Relaxed structures: Pbcn FeAl3Si2(001) on Fm-3m SrS(100)

1 cell of FeAl3Si2(001) on 2 of SrS(100), with [010] along [001]; the film is strained by +0.2% and +0.2% in the plane and +0.1% along its normal. The learned potential PET-MAD placed the film on the substrate, for up to three pairs of terminations. DFT then relaxed up to 6 Å on each side of the interface, with the rest of the substrate held and the rest of the film rigid, and the same atoms of each slab alone.

The interface (18 Al, 6 Fe, 12 S, 12 Si and 12 Sr atoms), relaxed in r2SCAN+rVV10:
60
Lattice="4.2603 4.2603 0 -4.2603 4.2603 0 0 0 43.2" pbc="T T F"
S 0.004 0.003 6.676
Sr -2.126 2.133 6.722
S 0.004 4.264 6.676
Sr -2.126 6.393 6.722
S -2.127 2.134 9.679
S 2.133 2.134 9.679
Sr -4.255 4.264 9.663
Sr 0.005 4.264 9.663
S 0 0 12.686
Sr -2.13 2.13 12.686
Sr 2.13 2.13 12.686
S 0 4.26 12.686
Sr 0 0 15.698
S -2.13 2.13 15.698
S 2.13 2.13 15.698
Sr 0 4.26 15.698
Sr 2.122 2.132 18.664
S -0.011 4.263 18.738
Sr 2.13 6.384 18.664
S 0.001 8.511 18.738
S 2.092 2.141 21.577
S 2.138 6.357 21.577
Sr -4.24 4.252 21.895
Sr -0.012 4.284 21.895
Al -2.048 2.062 23.855
Al 2.061 2.219 23.855
Al -1.262 4.286 25.102
Al 0.022 7.266 25.101
Si 0.02 1.349 25.205
Si 1.343 4.285 25.206
Fe 2.101 2.139 26.205
Fe 2.133 6.366 26.205
Si -2.896 4.227 27.058
Si -0.039 5.63 27.056
Al -0.041 3.018 27.196
Al 3.015 4.226 27.195
Al 2.038 2.076 28.526
Al 2.068 6.302 28.527
Al -3.179 4.151 29.824
Al -0.118 5.337 29.819
Si -0.121 2.747 29.99
Si 2.75 4.141 29.989
Fe 1.993 2 30.885
Fe 1.994 6.26 30.886
Si -1.509 4.143 31.784
Si -0.119 7.002 31.783
Al -0.119 1.075 31.947
Al 1.08 4.155 31.949
Al 2.03 2.037 33.223
Al 2.034 6.301 33.227
Al -1.211 4.189 34.468
Al -0.081 7.317 34.466
Si -0.057 1.379 34.658
Si 1.375 4.214 34.658
Fe -2.121 6.366 35.544
Fe 2.099 6.409 35.548
Si -2.947 4.267 36.317
Si -0.005 5.582 36.318
Al 0.002 3.002 36.584
Al 2.994 4.267 36.588

The strained slab of Pbcn FeAl3Si2(001) alone (18 Al, 6 Fe and 12 Si atoms), relaxed in r2SCAN+rVV10:
36
Lattice="4.2603 4.2603 0 -4.2603 4.2603 0 0 0 25.92" pbc="T T F"
Al 1.797 2.378 6.549
Al 2.371 6.066 6.548
Al -1.303 4.282 7.813
Al 0.009 7.232 7.814
Si 0.023 1.256 8.136
Si 1.242 4.295 8.133
Fe 2.072 2.124 9.005
Fe 2.111 6.346 9.003
Si -2.873 4.191 9.85
Si -0.083 5.66 9.848
Al -0.095 3.027 10.03
Al 3.012 4.179 10.029
Al 2.003 2.046 11.322
Al 2.029 6.276 11.323
Al -3.209 4.131 12.602
Al -0.147 5.317 12.598
Si -0.151 2.726 12.768
Si 2.72 4.121 12.768
Fe 1.963 1.98 13.664
Fe 1.965 6.24 13.665
Si -1.539 4.123 14.563
Si -0.149 6.982 14.562
Al -0.148 1.055 14.726
Al 1.05 4.135 14.728
Al 2.001 2.017 16.002
Al 2.004 6.281 16.006
Al -1.241 4.168 17.247
Al -0.111 7.296 17.245
Si -0.087 1.359 17.437
Si 1.346 4.194 17.437
Fe -2.151 6.346 18.323
Fe 2.069 6.388 18.327
Si -2.977 4.247 19.096
Si -0.035 5.562 19.097
Al -0.028 2.982 19.363
Al 2.964 4.247 19.367

The interface (18 Al, 6 Fe, 12 S, 12 Si and 12 Sr atoms), relaxed in r2SCAN+rVV10:
60
Lattice="4.2603 4.2603 0 -4.2603 4.2603 0 0 0 44.8" pbc="T T F"
S 0.004 0.003 7.229
S 0.004 4.264 7.229
Sr -2.126 2.133 7.274
Sr -2.126 6.393 7.274
S -2.127 2.134 10.232
S 2.133 2.134 10.232
Sr -4.255 4.264 10.216
Sr 0.005 4.264 10.216
S 0 0 13.238
Sr -2.13 2.13 13.238
Sr 2.13 2.13 13.238
S 0 4.26 13.238
Sr 0 0 16.251
S -2.13 2.13 16.251
S 2.13 2.13 16.251
Sr 0 4.26 16.251
Sr -2.108 6.363 19.233
Sr 2.099 6.417 19.233
S 0.024 4.229 19.263
S 4.225 4.288 19.262
S -2.039 6.254 22.198
S 1.987 6.488 22.198
Sr -0.073 0.111 22.293
Sr 0.104 4.195 22.294
Al -1.651 5.822 24.659
Al 1.55 6.88 24.66
Si -0.188 2.746 25.176
Si 2.734 4.084 25.176
Fe 0.6 0.622 25.833
Fe 0.61 4.871 25.833
Si -1.574 4.182 26.672
Si -0.091 6.958 26.672
Al 1.576 2.657 26.957
Al 2.645 5.848 26.958
Al -3.749 4.771 28.157
Al 0.498 4.784 28.158
Al -1.63 3.849 29.423
Al -0.419 6.904 29.427
Si 1.241 2.642 29.607
Si 2.631 5.508 29.607
Fe 0.484 0.501 30.503
Fe 0.486 4.761 30.503
Si -1.627 5.503 31.401
Si 1.243 6.904 31.401
Al -0.429 2.656 31.567
Al 2.633 3.836 31.565
Al -3.722 4.786 32.841
Al 0.511 4.818 32.843
Al -1.593 5.852 34.102
Al 1.569 6.945 34.104
Si -0.082 2.717 34.307
Si 2.7 4.192 34.31
Fe -3.618 4.887 35.172
Fe 0.61 4.919 35.17
Si -1.47 4.076 35.952
Si -0.2 7.064 35.964
Al -1.476 1.491 36.343
Al 1.475 2.797 36.345
Al -3.358 4.53 37.614
Al 0.261 5.153 37.608

The strained slab of Pbcn FeAl3Si2(001) alone (18 Al, 6 Fe and 12 Si atoms), relaxed in r2SCAN+rVV10:
36
Lattice="4.2603 4.2603 0 -4.2603 4.2603 0 0 0 25.92" pbc="T T F"
Al -1.523 5.702 6.533
Al 1.422 7.016 6.533
Si -0.235 2.761 6.819
Si 2.743 4.045 6.819
Fe 0.561 0.625 7.606
Fe 0.607 4.84 7.606
Si -1.585 4.128 8.484
Si -0.151 6.954 8.485
Al 1.504 2.676 8.647
Al 2.657 5.783 8.647
Al 0.502 0.531 9.915
Al 0.513 4.78 9.915
Al -1.645 3.838 11.172
Al -0.435 6.894 11.176
Si 1.221 2.626 11.359
Si 2.61 5.492 11.359
Fe 0.464 0.485 12.255
Fe 0.465 4.745 12.255
Si -1.648 5.487 13.152
Si 1.222 6.888 13.153
Al -0.45 2.64 13.319
Al 2.612 3.82 13.317
Al -3.743 4.77 14.593
Al 0.49 4.802 14.595
Al -1.614 5.836 15.853
Al 1.548 6.929 15.856
Si -0.103 2.701 16.059
Si 2.679 4.176 16.062
Fe -3.638 4.871 16.924
Fe 0.589 4.904 16.922
Si -1.491 4.06 17.703
Si -0.22 7.048 17.715
Al 1.454 2.781 18.097
Al 2.763 5.735 18.095
Al -3.379 4.514 19.366
Al 0.24 5.137 19.36

The interface (18 Al, 6 Fe, 12 S, 12 Si and 12 Sr atoms), relaxed in r2SCAN+rVV10:
60
Lattice="4.2603 4.2603 0 -4.2603 4.2603 0 0 0 44.8" pbc="T T F"
S 0.004 0.003 6.85
Sr -2.126 2.133 6.896
S 0.004 4.264 6.85
Sr -2.126 6.393 6.896
Sr -4.255 4.264 9.838
Sr 0.005 4.264 9.838
S -2.127 2.134 9.853
S 2.133 2.134 9.853
S 0 0 12.86
Sr -2.13 2.13 12.86
Sr 2.13 2.13 12.86
S 0 4.26 12.86
Sr 0 0 15.872
S -2.13 2.13 15.872
S 2.13 2.13 15.872
Sr 0 4.26 15.872
Sr -2.136 2.138 18.813
S 0.004 0.017 18.893
Sr 2.139 2.141 18.901
S -0.001 4.263 18.903
S 2.152 2.159 21.821
S 2.106 6.403 21.783
Sr 0.006 0.069 21.933
Sr 0.003 4.258 21.977
Al 1.936 6.426 24.03
Al -1.606 4.577 25.171
Al -0.393 7.418 25.182
Si -0.238 1.515 25.436
Si 1.034 4.413 25.391
Fe 1.788 2.341 26.295
Fe 1.831 6.558 26.362
Si -3.168 4.391 27.148
Si -0.324 5.834 27.137
Al -0.376 3.225 27.328
Al 2.708 4.412 27.32
Al 1.721 2.252 28.601
Al 1.755 6.477 28.639
Al -3.488 4.345 29.9
Al -0.427 5.531 29.896
Si -0.43 2.94 30.066
Si 2.441 4.335 30.066
Fe 1.684 2.194 30.962
Fe 1.685 6.454 30.963
Si -1.818 4.337 31.861
Si -0.428 7.196 31.86
Al -0.428 1.269 32.024
Al 0.77 4.349 32.026
Al 1.732 2.237 33.318
Al 1.715 6.508 33.289
Al -1.502 4.377 34.562
Al -0.361 7.502 34.597
Si -0.362 1.581 34.764
Si 1.08 4.435 34.785
Fe 1.827 2.314 35.644
Fe 1.819 6.591 35.577
Si -3.229 4.513 36.448
Si -0.377 5.781 36.488
Al -0.267 3.178 36.744
Al 2.683 4.413 36.761
Al 1.542 6.711 37.981

The strained slab of Pbcn FeAl3Si2(001) alone (18 Al, 6 Fe and 12 Si atoms), relaxed in r2SCAN+rVV10:
36
Lattice="4.2603 4.2603 0 -4.2603 4.2603 0 0 0 28" pbc="T T F"
Al 1.952 6.279 6.947
Al -1.612 4.521 8.23
Al -0.383 7.449 8.235
Si -0.254 1.498 8.499
Si 0.964 4.411 8.481
Fe 1.783 2.339 9.32
Fe 1.793 6.595 9.353
Si -3.196 4.417 10.204
Si -0.349 5.848 10.193
Al -0.391 3.226 10.382
Al 2.692 4.425 10.368
Al 1.728 2.264 11.651
Al 1.731 6.494 11.664
Al -3.496 4.361 12.937
Al -0.435 5.546 12.933
Si -0.438 2.956 13.103
Si 2.433 4.351 13.103
Fe 1.676 2.209 13.999
Fe 1.677 6.469 13.999
Si -1.826 4.352 14.898
Si -0.436 7.211 14.897
Al -0.436 1.284 15.061
Al 0.763 4.364 15.063
Al 1.707 6.524 16.326
Al 1.725 2.252 16.354
Al -1.509 4.392 17.599
Al -0.368 7.518 17.634
Si -0.37 1.597 17.801
Si 1.072 4.451 17.822
Fe 1.812 6.606 18.614
Fe 1.82 2.329 18.681
Si -3.237 4.529 19.485
Si -0.384 5.796 19.525
Al -0.275 3.193 19.781
Al 2.675 4.429 19.798
Al 1.535 6.727 21.017
